Relaxed structures: Pnma SrZrO3(010) on I41/amd BaCu2O2(001)

1 cell of SrZrO3(010) on 1 of BaCu2O2(001), with [100] along [100]; the film is strained by −1.5% and −2.3% in the plane and +1.4% along its normal. The learned potential PET-MAD placed the film on the substrate, for up to three pairs of terminations. DFT then relaxed up to 6 Å on each side of the interface, with the rest of the substrate held and the rest of the film rigid, and the same atoms of each slab alone.

The interface (8 Ba, 16 Cu, 46 O, 10 Sr and 10 Zr atoms), relaxed in r2SCAN+rVV10:
90
Lattice="5.6927 0 0 0 5.6927 0 0 0 51.84" pbc="T T F"
O 5.657 0.018 6.701
Cu 5.679 1.822 6.731
Ba 2.846 5.625 6.665
O 2.84 2.892 7.081
Cu 1.48 2.893 8.274
Cu 4.196 2.895 8.28
Ba 5.687 0.007 9.305
O 5.687 2.953 9.342
O 2.843 0.006 9.383
Cu 2.845 1.444 10.541
Cu 2.845 4.246 10.529
O 2.846 2.846 11.741
Ba 0 2.846 11.845
O 0 0 11.949
Cu 1.423 0 13.098
Cu 4.269 0 13.098
O 2.846 0 14.248
Ba 2.846 2.846 14.352
O 0 2.846 14.455
Cu 0 1.423 15.605
Cu 0 4.269 15.605
O 0 0 16.755
Ba 2.846 0 16.858
O 2.846 2.846 16.962
Cu 1.423 2.846 18.112
Cu 4.269 2.846 18.112
O 0 2.846 19.262
Ba 0 0 19.365
O 2.846 0 19.469
Cu 2.845 1.419 20.616
Cu 2.843 4.279 20.624
O 2.849 2.845 21.749
Ba 5.672 2.845 21.9
O 0.075 0.101 21.951
Cu 1.561 5.609 23.011
Cu 4.357 5.629 23.105
O 2.939 5.456 24.259
Ba 2.762 2.671 24.387
O 5.595 3.148 24.477
Cu 0.172 5.028 25.014
O 0.956 0.768 26.11
O 3.835 1.535 26.436
Zr 5.64 2.546 26.473
Zr 2.827 5.478 26.514
O 1.628 3.742 26.764
O 4.392 4.243 26.851
O 2.625 0.134 28.551
O 5.625 2.223 28.574
Sr 2.967 2.654 28.588
Sr 0.108 5.402 28.563
O 4.457 4.285 30.322
O 1.62 3.776 30.381
Zr 5.637 2.603 30.64
Zr 2.779 5.453 30.652
O 3.942 1.447 30.917
O 1.101 0.921 30.966
Sr 2.61 2.572 32.718
O 0.022 2.994 32.719
O 2.893 5.069 32.719
Sr 5.46 5.476 32.716
O 1.101 0.923 34.492
O 3.944 1.442 34.508
Zr 5.629 2.603 34.797
Zr 2.782 5.449 34.798
O 1.619 3.765 35.09
O 4.461 4.283 35.106
O 2.674 0.136 36.878
O 5.542 2.214 36.879
Sr 2.956 2.635 36.877
Sr 0.103 5.424 36.877
O 1.622 3.764 38.667
O 4.465 4.286 38.655
Zr 5.629 2.603 38.957
Zr 2.783 5.45 38.957
O 1.104 0.924 39.267
O 3.947 1.44 39.25
Sr 2.614 2.59 41.018
O 0.023 2.963 41.025
O 2.879 5.09 41.026
Sr 5.462 5.46 41.02
O 1.025 0.855 42.891
O 3.869 1.507 42.892
Zr 5.632 2.618 43.146
Zr 2.787 5.434 43.145
O 1.695 3.683 43.348
O 4.54 4.369 43.349
Sr 2.958 2.499 45.068
Sr 0.112 5.553 45.065
O 2.638 0.06 45.184
O 5.485 2.298 45.183

The strained slab of Pnma SrZrO3(010) alone (30 O, 10 Sr and 10 Zr atoms), relaxed in r2SCAN+rVV10:
50
Lattice="5.6927 0 0 0 5.6927 0 0 0 32" pbc="T T F"
O 1.135 0.949 6.527
O 3.981 1.408 6.536
Zr 5.657 2.53 6.861
Zr 2.809 5.52 6.861
O 1.48 3.892 7.104
O 4.327 4.157 7.103
Sr 2.929 2.675 8.748
Sr 0.082 5.376 8.745
O 2.715 0.162 8.837
O 5.569 2.195 8.837
O 1.618 3.772 10.605
O 4.464 4.278 10.593
Zr 5.626 2.602 10.924
Zr 2.782 5.448 10.924
O 1.119 0.933 11.239
O 3.963 1.428 11.229
Sr 2.612 2.57 12.984
O 0.024 2.991 12.984
O 2.896 5.066 12.985
Sr 5.462 5.473 12.982
O 1.104 0.92 14.757
O 3.946 1.439 14.774
Zr 5.631 2.601 15.063
Zr 2.784 5.447 15.063
O 1.621 3.762 15.355
O 4.463 4.28 15.371
O 2.676 0.134 17.143
O 5.544 2.211 17.144
Sr 2.958 2.632 17.142
Sr 0.106 5.421 17.142
O 1.624 3.762 18.933
O 4.467 4.283 18.92
Zr 5.632 2.601 19.222
Zr 2.785 5.447 19.222
O 1.107 0.922 19.532
O 3.949 1.437 19.515
Sr 2.616 2.587 21.284
O 0.026 2.961 21.291
O 2.881 5.087 21.291
Sr 5.464 5.457 21.286
O 1.027 0.852 23.156
O 3.871 1.504 23.157
Zr 5.635 2.615 23.411
Zr 2.789 5.432 23.41
O 1.697 3.68 23.613
O 4.543 4.366 23.615
Sr 2.96 2.497 25.333
Sr 0.114 5.55 25.33
O 2.64 0.057 25.449
O 5.487 2.296 25.448

The interface (8 Ba, 16 Cu, 46 O, 10 Sr and 10 Zr atoms), relaxed in r2SCAN+rVV10:
90
Lattice="5.6927 0 0 0 5.6927 0 0 0 53.76" pbc="T T F"
O 5.657 0.018 7.393
Cu 5.679 1.822 7.422
Ba 2.846 5.625 7.356
O 2.84 2.892 7.773
Cu 1.48 2.893 8.965
Cu 4.196 2.895 8.972
Ba 5.687 0.007 9.996
O 5.687 2.953 10.034
O 2.843 0.006 10.075
Cu 2.845 1.444 11.232
Cu 2.845 4.246 11.22
O 2.846 2.846 12.433
Ba 0 2.846 12.536
O 0 0 12.64
Cu 1.423 0 13.79
Cu 4.269 0 13.79
O 2.846 0 14.94
Ba 2.846 2.846 15.043
O 0 2.846 15.147
Cu 0 1.423 16.296
Cu 0 4.269 16.296
O 0 0 17.446
Ba 2.846 0 17.55
O 2.846 2.846 17.654
Cu 1.423 2.846 18.803
Cu 4.269 2.846 18.803
O 0 2.846 19.953
Ba 0 0 20.057
O 2.846 0 20.16
Cu 2.838 1.432 21.274
Cu 2.838 4.265 21.282
O 2.827 2.844 22.412
Ba 5.681 2.839 22.598
O 5.671 0.041 22.709
Cu 1.393 5.644 23.867
Cu 4.248 5.644 23.854
Ba 2.842 2.733 25.004
O 2.825 5.592 25.014
O 0.024 3.017 25.174
Cu 5.652 4.723 25.878
O 2.686 2.249 27.506
Sr 2.882 5.479 27.54
O 5.524 5.679 27.469
Sr 0.047 2.386 27.59
O 4.52 3.624 29.349
O 1.669 4.276 29.333
Zr 2.767 2.552 29.562
Zr 5.612 5.338 29.578
O 3.916 0.818 29.795
O 1.071 1.374 29.829
O 0.004 5.002 31.65
Sr 5.448 2.494 31.656
O 2.863 2.892 31.659
Sr 2.604 5.403 31.65
O 3.932 0.838 33.443
O 1.09 1.358 33.427
Zr 2.771 2.524 33.733
Zr 5.618 5.37 33.732
O 4.449 3.691 34.041
O 1.608 4.208 34.025
O 5.531 0.066 35.813
O 2.663 2.144 35.813
Sr 0.092 2.549 35.812
Sr 2.945 5.338 35.811
O 4.453 3.687 37.59
O 1.611 4.208 37.602
Zr 2.772 2.523 37.892
Zr 5.618 5.37 37.892
O 3.936 0.84 38.185
O 1.093 1.356 38.202
Sr 5.449 2.498 39.97
O 2.882 2.904 39.973
O 0.01 4.979 39.973
Sr 2.599 5.401 39.972
O 1.09 1.358 41.746
O 3.932 0.838 41.762
Zr 2.767 2.526 42.04
Zr 5.611 5.367 42.039
O 1.613 4.212 42.346
O 4.459 3.681 42.359
O 5.552 0.066 44.122
O 2.693 2.135 44.122
Sr 0.069 2.592 44.212
Sr 2.918 5.306 44.207
O 4.327 3.796 45.875
O 1.48 4.094 45.868
Zr 2.792 2.454 46.102
Zr 5.641 5.44 46.103
O 3.949 0.853 46.393
O 1.103 1.345 46.417

The strained slab of Pnma SrZrO3(010) alone (30 O, 10 Sr and 10 Zr atoms), relaxed in r2SCAN+rVV10:
50
Lattice="5.6927 0 0 0 5.6927 0 0 0 32" pbc="T T F"
O 2.633 2.218 6.542
O 5.481 5.667 6.542
Sr 0.099 2.416 6.667
Sr 2.945 5.469 6.668
O 4.528 3.6 8.373
O 1.681 4.284 8.378
Zr 2.773 2.535 8.582
Zr 5.618 5.35 8.582
O 3.861 0.773 8.831
O 1.015 1.418 8.833
Sr 5.446 2.504 10.706
O 2.856 2.876 10.693
O 5.691 5.008 10.693
Sr 2.599 5.383 10.709
O 3.927 0.835 12.481
O 1.085 1.354 12.465
Zr 2.765 2.52 12.771
Zr 5.612 5.366 12.77
O 4.444 3.687 13.079
O 1.602 4.204 13.063
Sr 2.939 5.335 14.85
O 5.525 0.062 14.852
O 2.657 2.14 14.851
Sr 0.086 2.545 14.85
O 4.448 3.683 16.628
O 1.605 4.205 16.64
Zr 2.766 2.519 16.93
Zr 5.612 5.366 16.93
O 3.93 0.836 17.223
O 1.088 1.352 17.24
Sr 5.443 2.494 19.008
O 2.877 2.9 19.011
O 0.005 4.976 19.011
Sr 2.593 5.397 19.01
O 3.927 0.835 20.8
O 1.085 1.354 20.784
Zr 2.761 2.523 21.078
Zr 5.606 5.364 21.077
O 4.454 3.677 21.397
O 1.608 4.208 21.384
O 5.546 0.062 23.161
O 2.687 2.131 23.16
Sr 0.064 2.588 23.25
Sr 2.912 5.302 23.245
O 4.322 3.792 24.914
O 1.474 4.09 24.906
Zr 2.786 2.45 25.14
Zr 5.636 5.436 25.141
O 3.943 0.849 25.431
O 1.097 1.342 25.455
